Relaxed structures: Cm AlGa3N4(010) [wurtzite (11-20)] on P3121 GeO2(10-10)

1 cell of AlGa3N4(010) on 2 of GeO2(10-10), with [001] along [0001]; the film is strained by +3.2% and −4.1% in the plane and +0.1% along its normal. The learned potential PET-MAD placed the film on the substrate, for up to three pairs of terminations. DFT then relaxed up to 6 Å on each side of the interface, with the rest of the substrate held and the rest of the film rigid, and the same atoms of each slab alone.

The strained slab of Cm AlGa3N4(010) [wurtzite (11-20)] alone (12 Al, 36 Ga and 48 N atoms), relaxed in r2SCAN+rVV10:
96
Lattice="0 5.6507 0 -9.855 0 0 0 0 30.72" pbc="T T F"
N -7.747 5.434 6.606
N -2.742 5.412 6.643
N -5.276 3.527 6.722
N -0.336 3.554 6.681
Ga -8.38 3.7 6.855
Ga -3.462 3.722 6.853
Ga -5.941 5.248 6.862
Al -0.988 5.223 6.888
Ga -8.298 0.722 8.185
Ga -3.355 0.712 8.181
N -5.279 0.757 8.238
N -7.692 2.562 8.232
Al -5.82 2.57 8.216
N -2.809 2.563 8.231
Ga -0.895 2.554 8.203
N -0.37 0.673 8.259
Ga -8.288 3.527 9.839
N -5.311 3.493 9.834
Ga -3.376 3.532 9.835
N -0.36 3.563 9.828
N -7.747 5.399 9.81
Ga -5.824 5.394 9.84
N -2.779 5.391 9.814
Al -0.901 5.394 9.847
Ga -8.301 0.7 11.397
N -5.284 0.747 11.407
Ga -3.356 0.691 11.398
N -0.38 0.676 11.411
N -7.7 2.554 11.405
Al -5.825 2.574 11.407
N -2.819 2.558 11.404
Ga -0.899 2.572 11.403
Ga -8.288 3.515 12.983
N -5.307 3.501 12.984
Ga -3.373 3.526 12.983
N -0.362 3.573 12.984
N -7.749 5.384 12.983
Ga -5.826 5.4 12.984
N -2.773 5.378 12.983
Al -0.897 5.404 12.984
Ga -8.301 0.701 14.566
N -5.29 0.747 14.567
Ga -3.361 0.69 14.566
N -0.38 0.676 14.567
N -7.701 2.552 14.566
Al -5.825 2.579 14.567
N -2.822 2.559 14.566
Ga -0.899 2.575 14.567
Ga -8.288 3.515 16.149
N -5.307 3.501 16.15
Ga -3.373 3.526 16.149
N -7.75 5.384 16.149
N -2.773 5.378 16.149
Al -0.897 5.404 16.15
N -0.362 3.573 16.15
Ga -5.826 5.4 16.15
Ga -8.301 0.701 17.732
N -5.29 0.747 17.733
Ga -3.361 0.69 17.732
N -0.38 0.676 17.733
N -7.701 2.552 17.732
Al -5.825 2.579 17.733
N -2.822 2.559 17.732
Ga -0.899 2.575 17.733
Ga -8.288 3.515 19.315
N -5.307 3.501 19.316
Ga -3.373 3.526 19.315
N -0.362 3.573 19.316
N -7.75 5.384 19.315
Ga -5.826 5.4 19.316
N -2.773 5.378 19.315
Al -0.897 5.404 19.316
Ga -8.303 0.71 20.876
N -5.291 0.741 20.896
Ga -3.363 0.702 20.872
N -0.385 0.668 20.893
N -7.709 2.57 20.907
Al -5.83 2.572 20.872
N -2.825 2.575 20.912
Ga -0.899 2.568 20.874
Ga -8.287 3.542 22.534
N -5.3 3.502 22.464
Ga -3.375 3.552 22.531
N -0.358 3.58 22.48
N -7.741 5.394 22.486
Ga -5.825 5.384 22.516
N -2.766 5.393 22.487
Al -0.892 5.394 22.501
Ga -3.462 0.888 23.844
Al -5.922 2.4 23.822
Ga -1.015 2.407 23.84
Ga -8.391 0.91 23.851
N -5.266 0.734 24.041
N -0.345 0.689 24.003
N -7.673 2.595 24.076
N -2.817 2.612 24.11

The interface (12 Al, 36 Ga, 30 Ge, 48 N and 60 O atoms), relaxed in r2SCAN+rVV10:
186
Lattice="0 5.6507 0 -9.855 0 0 0 0 53.76" pbc="T T F"
O -8.572 1.756 7.398
O -3.645 1.756 7.398
O -7.975 4.441 7.802
O -3.048 4.441 7.802
Ge -8.735 0.377 8.279
Ge -3.807 0.377 8.279
Ge -6.495 4.082 8.539
Ge -1.567 4.082 8.539
O -5.455 5.41 8.652
O -0.527 5.41 8.652
O -6.064 2.586 9.232
O -1.136 2.586 9.232
O -8.028 0.457 9.955
O -3.101 0.457 9.955
Ge -7.145 1.862 10.449
Ge -2.217 1.862 10.449
O -8.128 3.269 10.814
O -3.201 3.269 10.814
O -6.102 1.383 11.76
O -1.175 1.383 11.76
O -5.481 4.265 12.117
O -0.553 4.265 12.117
Ge -8.756 3.767 12.365
Ge -3.828 3.767 12.365
Ge -6.291 0 12.815
Ge -1.364 0 12.815
O -7.95 5.162 13.049
O -3.022 5.162 13.049
O -8.559 2.372 13.401
O -3.632 2.372 13.401
O -5.665 0.488 14.369
O -0.737 0.488 14.369
Ge -9.591 1.884 14.72
Ge -4.664 1.884 14.72
O -5.665 3.279 15.072
O -0.737 3.279 15.072
O -8.559 1.395 16.04
O -3.632 1.395 16.04
O -7.95 4.255 16.391
O -3.022 4.255 16.391
Ge -6.291 3.767 16.626
Ge -1.364 3.767 16.626
Ge -8.755 0 17.082
Ge -3.827 0 17.082
O -5.486 5.162 17.317
O -0.559 5.162 17.317
O -6.095 2.372 17.668
O -1.168 2.372 17.668
O -8.129 0.488 18.636
O -3.201 0.488 18.636
Ge -7.128 1.884 18.988
Ge -2.2 1.884 18.988
O -8.129 3.279 19.339
O -3.201 3.279 19.339
O -6.095 1.395 20.307
O -1.168 1.395 20.307
O -5.486 4.255 20.659
O -0.559 4.255 20.659
Ge -8.755 3.767 20.893
Ge -3.827 3.767 20.893
Ge -6.291 0 21.35
Ge -1.364 0 21.35
O -7.95 5.162 21.584
O -3.022 5.162 21.584
O -8.559 2.372 21.936
O -3.632 2.372 21.936
O -5.701 0.525 22.9
O -0.779 0.541 22.898
Ge -9.535 1.843 23.283
Ge -4.611 1.835 23.271
O -5.372 3.325 23.806
O -0.4 3.337 23.857
O -8.368 1.097 24.372
O -3.458 1.117 24.387
O -7.677 4.096 25.323
O -2.735 4.1 25.265
Ge -6.033 3.498 25.441
Ge -1.099 3.488 25.491
Ge -3.649 5.54 25.58
Ge -8.584 5.554 25.595
O -5.905 1.716 25.73
O -0.98 1.677 25.701
O -5.192 4.919 26.085
O -0.263 4.933 26.118
O -3.243 0.809 27.14
O -8.185 0.853 27.142
Ge -1.543 1.416 27.342
Ge -6.479 1.446 27.368
O -1.355 3.156 27.535
O -6.273 3.157 27.642
N -5.979 0.456 28.824
Ga -8.983 0.34 28.948
Ga -4.062 0.338 28.95
N -1.049 0.521 28.862
Al -6.621 4.223 28.982
N -3.556 4.246 29.001
Ga -1.709 4.241 28.989
N -8.415 4.28 29.038
N -8.464 1.438 30.449
N -3.489 1.43 30.44
Ga -6.552 1.459 30.509
Al -1.62 1.454 30.506
Ga -9.009 3.31 30.489
N -6.026 3.32 30.544
Ga -4.102 3.29 30.489
N -1.077 3.251 30.525
N -6.001 0.418 32.046
N -1.1 0.491 32.049
Ga -9.014 0.449 32.056
Ga -4.067 0.452 32.055
Al -6.561 4.238 32.098
N -3.542 4.241 32.108
Ga -1.629 4.238 32.096
N -8.43 4.253 32.116
N -8.469 1.419 33.642
N -3.495 1.422 33.641
Ga -6.548 1.412 33.651
Al -1.618 1.409 33.652
N -1.08 3.233 33.665
Ga -9.009 3.288 33.666
N -6.031 3.305 33.667
Ga -4.099 3.278 33.664
N -6.011 0.411 35.236
Ga -9.022 0.458 35.234
Ga -4.082 0.468 35.235
N -1.101 0.482 35.235
Al -6.546 4.231 35.235
Ga -1.62 4.234 35.236
N -8.422 4.257 35.235
N -3.543 4.25 35.235
N -8.471 1.425 36.818
Ga -6.548 1.409 36.819
N -3.495 1.431 36.818
Al -1.618 1.405 36.818
N -1.084 3.236 36.819
Ga -9.01 3.294 36.818
N -6.028 3.308 36.818
Ga -4.095 3.283 36.818
N -6.011 0.411 38.402
Ga -9.022 0.458 38.401
Ga -4.082 0.468 38.401
N -1.101 0.482 38.401
Al -6.546 4.231 38.401
Ga -1.62 4.234 38.402
N -8.422 4.257 38.401
N -3.543 4.25 38.401
N -8.471 1.425 39.984
Ga -6.548 1.409 39.985
N -3.495 1.431 39.984
Al -1.618 1.405 39.984
N -1.084 3.236 39.985
Ga -9.01 3.294 39.984
N -6.028 3.308 39.984
Ga -4.095 3.283 39.984
N -6.011 0.411 41.568
Ga -9.022 0.458 41.567
Ga -4.082 0.468 41.567
N -1.101 0.482 41.568
Al -6.546 4.231 41.567
Ga -1.62 4.234 41.568
N -8.422 4.257 41.567
N -3.543 4.25 41.567
Ga -6.548 1.416 43.126
Al -1.623 1.412 43.124
N -1.085 3.243 43.148
Ga -9.012 3.282 43.124
N -6.034 3.316 43.144
Ga -4.096 3.273 43.128
N -8.474 1.409 43.164
N -3.502 1.413 43.158
N -6.007 0.404 44.732
N -1.093 0.482 44.716
N -8.414 4.241 44.739
N -3.535 4.24 44.737
Ga -9.023 0.432 44.783
Ga -4.081 0.441 44.786
Al -6.541 4.241 44.753
Ga -1.619 4.251 44.767
Ga -6.663 1.576 46.092
Al -1.715 1.584 46.074
Ga -9.111 3.095 46.096
Ga -4.185 3.074 46.103
N -3.466 1.389 46.328
N -1.06 3.249 46.292
N -5.994 3.294 46.255
N -8.465 1.371 46.361
